Relaxed point defects in LiNb5O8 (P21/c)

Each is one defect in a periodic cell, named by the atoms that it adds and removes. Nearby atoms may have rearranged, and its site needn't be the most stable one. Unless it was free, the lattice is the bulk crystal's, which may come from another functional.

One O vacancy (Li4Nb20O31, net moment 1.7 μB), relaxed in r2SCAN:
55
Lattice="-3.4192 0 9.4693 4.7136 0 9.5051 4.7136 9.7237 9.5051" pbc="T T T"
O 0.293 0.012 1.358
Li -0.728 0.692 4.531
O 1.995 2.632 5.413
O 1.634 4.784 6.966
O -0.31 2.505 7.279
O 2.756 2.424 8.28
Nb 0.95 1.447 8.499
Nb 3.682 1.273 9.648
Li 3.736 5.578 9.677
O 3.845 7.432 9.677
O 0.327 2.206 10.226
Nb -1.34 0.986 10.344
O 5.068 4.825 10.908
O 3.258 2.438 11.251
Nb 3.225 8.541 11.318
Nb 1.668 1.125 11.43
O -0.085 0.016 11.704
Nb 6.065 5.998 12.261
Nb 4.276 3.829 12.422
O 4.506 7.298 12.485
O 2.68 0.023 12.806
O 2.734 4.942 12.862
O 1.1 2.424 13.038
Nb -0.538 3.477 13.309
Nb 0.953 5.946 13.265
O 3.931 2.551 14.003
Nb 4.088 6.201 14.122
Nb 1.996 3.587 14.439
O 2.116 7.178 14.423
Nb 5.057 3.792 15.172
Nb 6.754 6.273 15.213
O 5.035 7.355 15.442
O 3.272 4.864 15.607
O 3.356 9.697 15.641
O 1.539 2.424 15.992
Nb 1.505 6.01 16.021
Nb -0.051 3.693 16.184
O 8.047 7.333 16.44
O 6.153 9.688 16.776
Nb 4.366 8.601 17.015
Nb 2.829 1.154 17.181
O 2.803 7.291 17.212
O 0.949 4.833 17.556
Nb 7.426 8.65 18.001
O 5.727 7.528 18.249
Li 2.309 4.144 18.712
Nb 2.371 8.418 18.797
O 2.213 2.295 18.879
Nb 5.079 8.266 19.958
O 3.286 7.264 20.19
O 6.35 7.231 21.187
O 4.378 4.899 21.446
O 4.002 7.056 22.976
Li 6.717 9.027 23.969
O 5.783 9.713 27.099
